Relaxed structures: amorphous Co75B20W5

A learned potential made each cell by melting and quenching, and DFT then relaxed it at 0 K.

A cell of the glass, with its volume free (B20Co74W5), relaxed in r2SCAN:
99
Lattice="9.9678 0 0 0 9.9678 0 0 0 9.9678" pbc="T T T"
B 4.78 1.091 0.129
B 2.964 8.575 0.07
B 2.158 2.523 0.329
Co 6.774 0.479 0.37
Co 6.181 6.746 0.384
Co 2.777 0.596 0.589
Co 4.06 2.943 0.662
Co 4.889 9.035 0.694
Co 6.577 4.099 0.778
Co 4.345 5.254 0.806
B 8.866 7.702 0.959
Co 0.995 8.687 1.02
Co 0.437 1.82 1.121
Co 1.784 4.352 1.078
Co 2.603 6.848 1.096
Co 8.869 9.807 1.344
Co 0.263 6.293 1.37
W 9.182 3.977 1.683
Co 7.683 2.023 1.883
Co 6.998 8.473 1.921
Co 7.77 6.118 2.005
Co 4.641 1.015 2.117
B 5.685 5.342 2.325
Co 4.808 7.159 2.314
Co 3.138 8.942 2.365
Co 2.627 2.219 2.511
Co 4.892 3.411 2.787
B 5.245 9.144 2.788
Co 0.959 0.25 2.858
B 9.462 1.797 2.91
B 0.995 5.139 2.901
Co 9.268 7.887 2.993
W 3.213 5.284 3.072
Co 7.031 4.152 3.24
Co 1.683 7.282 3.308
Co 8.473 0.148 3.575
Co 6.302 1.11 3.577
Co 0.848 3.198 3.649
Co 9.158 5.288 3.867
Co 6.682 6.61 3.892
B 4.156 1.895 3.994
B 2.449 9.006 4.239
Co 8.255 2.655 4.366
Co 6.564 8.82 4.432
Co 4.237 9.916 4.356
Co 5.139 5.113 4.649
Co 4.174 7.535 4.608
Co 2.153 1.141 4.675
B 0.305 6.888 4.667
Co 3.317 3.53 4.783
Co 0.529 8.937 4.887
Co 1.439 5.289 5.021
Co 5.746 2.77 5.094
Co 9.86 1.24 5.195
Co 8.481 7.322 5.268
B 8.529 9.29 5.376
Co 7.321 0.833 5.744
W 7.461 4.856 5.714
Co 9.878 3.609 5.901
B 9.619 5.697 5.945
Co 3.83 1.563 6.203
W 3.332 5.941 6.333
Co 5.893 6.759 6.311
Co 2.797 8.89 6.264
Co 5.284 9.44 6.355
Co 0.976 7.425 6.645
Co 2.135 3.421 6.716
Co 7.307 8.524 6.922
B 5.626 1.541 7.024
Co 7.224 2.818 7.009
Co 4.733 3.833 7.003
Co 1.513 1.109 7.087
Co 9.508 9.249 7.206
Co 9.226 1.799 7.361
Co 8.571 6.573 7.504
Co 0.962 5.346 7.639
Co 8.918 4.214 7.953
Co 7.18 0.537 8.111
W 3.926 0.03 8.3
B 6.791 6.728 8.33
Co 6.734 4.665 8.396
Co 4.802 5.988 8.368
Co 3.237 2.31 8.49
Co 2.686 7.164 8.467
Co 5.494 8.221 8.457
Co 1.579 9.247 8.609
Co 2.912 4.613 8.82
Co 5.749 2.333 8.894
Co 0.775 3.087 8.915
B 4.87 4.091 9.135
Co 0.179 7.389 9.069
Co 9.49 0.48 9.248
B 1.475 1.223 9.19
Co 7.866 8.375 9.318
Co 8.138 2.55 9.507
B 0.133 4.917 9.642
B 1.567 5.927 9.636
Co 8.307 5.856 9.749
B 4.214 7.246 9.887

A cell of the glass, with its volume free (B20Co76W5), relaxed in r2SCAN:
101
Lattice="10.0353 0 0 0 10.0353 0 0 0 10.0353" pbc="T T T"
Co 0.972 3.135 0.019
Co 7.483 5.604 0.212
Co 5.887 2.61 0.32
Co 2.333 9.453 0.341
B 3.595 5.203 0.356
Co 4.167 0.938 0.542
B 2.147 1.466 0.83
Co 8.544 3.555 0.806
Co 1.023 7.263 0.979
Co 6.242 0.175 1.145
Co 5.352 6.288 1.058
Co 8.703 9.835 1.142
Co 1.794 4.99 1.476
Co 7.139 7.973 1.454
Co 4.485 8.677 1.585
B 0.162 3.889 1.907
Co 4.202 4.2 1.958
Co 9.149 5.728 2.02
B 9.346 7.97 1.985
Co 10.034 1.807 2.11
Co 6.601 4.179 2.068
B 2.515 8.262 2.063
Co 0.834 9.441 2.131
Co 7.526 1.783 2.206
Co 2.406 2.75 2.334
B 6.985 6.152 2.343
Co 3.416 6.473 2.377
Co 5.058 2.108 2.491
Co 2.919 0.421 2.562
B 5.262 5.55 3.003
Co 8.491 3.61 3.34
Co 7.182 9.671 3.254
W 1.043 6.83 3.414
Co 5.767 7.581 3.373
Co 4.935 0.006 3.471
Co 8.193 7.364 3.569
Co 9.41 9.412 3.758
Co 0.77 3.495 3.887
Co 3.465 8.211 3.947
Co 1.254 1.129 4.09
Co 2.849 4.719 4.059
Co 5.185 3.833 4.208
Co 6.876 5.442 4.286
Co 8.819 1.549 4.442
Co 9.234 5.409 4.534
Co 3.614 2.14 4.595
Co 6.284 1.462 4.662
Co 1.473 8.913 4.694
B 3.265 0.149 4.774
Co 4.539 6.23 4.862
B 1.073 5.172 5.052
Co 9.64 7.565 5.393
Co 7.276 3.426 5.454
Co 5.289 9.002 5.481
Co 7.76 9.366 5.49
Co 6.776 7.224 5.738
B 0.422 1.914 5.759
Co 2.276 6.635 5.817
B 5.35 2.785 5.981
Co 9.438 3.53 6.062
Co 1.825 3.688 6.199
Co 9.972 9.965 6.188
Co 2.253 1.195 6.397
B 3.547 5.072 6.372
Co 3.106 8.972 6.363
Co 5.622 4.846 6.553
Co 7.997 5.41 6.57
Co 4.726 0.964 6.733
B 1.051 8.137 6.697
W 8.003 1.439 6.882
Co 0.239 5.661 6.904
W 4.539 7.011 7.339
Co 3.872 3.208 7.357
Co 8.678 7.839 7.372
Co 6.529 8.901 7.479
B 2.426 7.625 7.701
Co 0.278 1.907 7.82
Co 6.285 2.823 7.861
Co 1.344 9.561 8.105
B 1.928 3.09 8.177
Co 6.824 6.492 8.227
Co 8.775 3.94 8.361
W 2.373 5.235 8.421
B 8.936 6.12 8.454
Co 4.03 9.445 8.513
Co 0.745 7.251 8.617
Co 8.915 9.798 8.561
Co 2.598 1.346 8.781
B 4.635 1.89 8.766
Co 6.21 0.585 8.854
Co 5.157 4.831 9.047
B 7.033 3.893 9.345
Co 8.139 1.779 9.517
Co 5.704 8.107 9.553
B 7.402 9.188 9.721
W 3.324 7.279 9.797
Co 3.382 3.264 9.898
Co 0.046 5.31 9.892
Co 8.791 7.618 9.912
B 0.38 8.878 9.88
Co 0.421 0.866 10.001

A cell of the glass, with its volume free (B20Co74W5), relaxed in r2SCAN:
99
Lattice="9.9654 0 0 0 9.9654 0 0 0 9.9654" pbc="T T T"
Co 1.48 0.835 0.241
B 0.958 6.891 0.235
Co 8.481 6.773 0.28
B 9.48 0.721 0.354
Co 0.301 8.729 0.589
B 7.287 2.545 0.729
Co 6.339 4.654 0.754
Co 5.921 0.38 0.862
Co 2.443 3.033 0.893
B 0.726 4.144 0.854
Co 2.22 5.445 0.985
Co 8.677 4.298 1.102
Co 4.591 6.345 1.187
Co 3.626 0.772 1.274
Co 2.418 7.808 1.413
Co 6.51 8.001 1.361
Co 5.161 2.757 1.574
Co 8.051 0.856 1.827
Co 0.058 2.441 1.776
B 3.73 4.407 1.947
B 1.911 1.627 2.143
Co 0.182 6.173 2.066
Co 8.746 8.309 2.182
Co 4.311 8.68 2.336
Co 7.553 5.92 2.376
Co 0.38 0.21 2.487
Co 7.248 3.1 2.653
W 1.586 4.102 3.037
B 4.56 0.626 3.095
Co 3.494 2.538 3.148
Co 3.118 6.194 3.255
Co 5.514 6.974 3.316
B 7.337 7.733 3.34
Co 6.423 9.544 3.286
Co 2.587 0.227 3.428
Co 5.243 4.481 3.354
Co 9.128 4.378 3.52
W 1.211 8.06 3.584
B 7.341 1.253 3.761
B 1.389 1.888 3.792
Co 9.198 1.866 3.938
Co 9.008 6.865 4.204
Co 8.793 9.391 4.263
Co 5.489 1.803 4.439
Co 7.102 5.429 4.672
Co 0.913 5.736 4.842
W 4.516 9.088 4.946
Co 7.432 3.018 4.987
Co 3.141 4.406 5.022
B 2.248 9.227 5.118
Co 6.974 7.888 5.223
Co 0.77 0.637 5.311
Co 0.801 3.218 5.265
Co 4.733 6.345 5.281
W 3.068 1.783 5.456
B 9.1 4.546 5.483
Co 2.693 7.272 5.624
Co 7.075 0.365 5.732
Co 5.379 4.077 5.912
Co 0.419 8.243 6.073
B 9.089 9.807 6.261
Co 8.83 6.436 6.546
B 2.165 3.836 6.679
B 6.005 8.774 6.742
Co 4.837 0.648 6.79
W 8.91 1.99 6.792
Co 7.616 4.441 6.808
Co 6.324 6.503 6.934
Co 2.465 9.679 6.993
Co 6.417 2.296 7.08
Co 1.358 5.951 7.129
Co 9.943 4.136 7.302
Co 3.731 5.401 7.254
Co 1.479 1.994 7.354
Co 8.032 8.541 7.424
B 2.028 7.786 7.492
Co 3.948 2.932 7.615
Co 4.294 7.97 7.568
Co 0.031 0.079 8.165
Co 5.91 4.702 8.333
B 7.9 5.817 8.415
Co 0.096 7.543 8.443
Co 6.105 9.736 8.555
Co 2.02 4.144 8.679
Co 3.757 0.617 8.806
B 4.705 6.331 8.912
B 2.426 2.187 9.033
Co 7.991 3.683 8.956
Co 2.742 6.607 9.054
Co 6.451 7.248 9.092
Co 7.929 1.325 9.168
Co 2.207 8.845 9.22
Co 5.838 2.439 9.268
Co 0.155 2.653 9.335
Co 0.06 5.279 9.342
B 3.994 2.311 9.828
Co 4.12 4.41 9.755
Co 8.045 9.059 9.803
Co 4.46 8.476 9.94

A cell of the glass, with its volume free (B20Co76W5), relaxed in r2SCAN:
101
Lattice="10.0304 0 0 0 10.0304 0 0 0 10.0304" pbc="T T T"
Co 6.776 7.117 0.043
Co 9.606 8.544 0.005
B 1.698 8.343 0.113
Co 8.354 3.535 0.416
B 6.747 5.011 0.396
Co 8.748 6.077 0.462
Co 3.376 9.545 0.492
Co 7.28 9.327 0.613
B 5.476 0.263 0.725
Co 2.86 5.171 0.897
B 0.467 0.865 1.009
Co 0.399 4.656 1.112
B 5.626 2.053 1.153
Co 5.148 8.312 1.537
Co 7.53 1.55 1.606
Co 4.097 3.319 1.722
Co 2.244 1.415 1.794
Co 5.233 5.814 1.758
Co 2.757 7.413 1.777
Co 1.208 9.246 1.812
B 7.307 5.71 1.886
Co 9.909 2.422 1.972
Co 8.967 9.773 2.026
Co 6.599 3.781 2.052
Co 0.037 7.149 2.2
Co 4.397 0.702 2.367
B 1.467 5.756 2.423
Co 7.545 7.645 2.423
B 3.065 9.274 2.471
Co 1.854 3.711 2.727
B 8.196 2.927 2.943
Co 8.893 4.894 2.893
Co 6.407 9.734 3.02
B 5.55 7.137 3.26
B 1.284 1.875 3.546
Co 5.981 1.989 3.498
W 3.391 5.807 3.512
Co 5.085 4.19 3.8
Co 4.107 8.307 3.833
B 8.121 9.087 3.842
Co 8.398 1.151 3.919
Co 3.508 2.362 3.921
Co 6.847 5.764 3.864
Co 1.69 7.702 3.941
Co 2.306 0.206 4.02
Co 0.057 9.361 3.985
Co 9.87 3.113 4.33
Co 1.043 5.281 4.434
W 9.016 7.082 4.584
B 1.811 3.144 4.777
Co 7.469 3.508 4.763
Co 6.56 8.089 4.797
Co 4.665 0.361 5.016
B 9.107 4.853 5.052
Co 4.932 6.32 5.362
W 0.367 1.118 5.638
Co 6.8 1.194 5.563
Co 3.307 4.333 5.634
B 6.013 4.638 5.569
Co 5.066 2.783 5.736
B 4.664 8.342 5.729
Co 8.417 9.445 5.82
Co 2.433 6.602 5.964
Co 2.752 9.047 5.986
Co 0.539 8.288 6.075
Co 2.84 1.566 6.177
Co 7.632 5.622 6.249
B 7.879 7.682 6.547
Co 1.298 3.679 6.647
Co 8.994 3.536 6.692
Co 0.251 5.885 6.683
Co 6.021 9.292 6.859
B 1.643 0.24 7.342
Co 6.75 3.12 7.339
Co 5.047 4.849 7.316
Co 8.153 1.17 7.427
Co 4.101 7.44 7.432
Co 5.193 1.282 7.579
Co 6.368 7.017 7.739
Co 3.566 2.994 7.834
Co 9.84 9.589 7.845
Co 0.488 2 8.033
Co 1.689 7.955 8.071
Co 3.499 9.847 8.08
W 2.486 5.297 8.233
Co 9.002 6.999 8.243
Co 7.723 8.977 8.408
B 8.549 2.844 8.587
Co 7.55 4.968 8.557
Co 9.993 4.479 8.727
Co 5.358 8.904 9.148
Co 1.457 0.234 9.446
Co 6.663 1.311 9.36
Co 4.98 5.753 9.38
Co 5.739 3.483 9.648
B 3.786 3.936 9.623
Co 3.441 7.353 9.642
Co 9.017 1.076 9.759
Co 4.047 1.656 9.855
Co 1.022 6.499 9.902
W 1.729 2.974 9.96
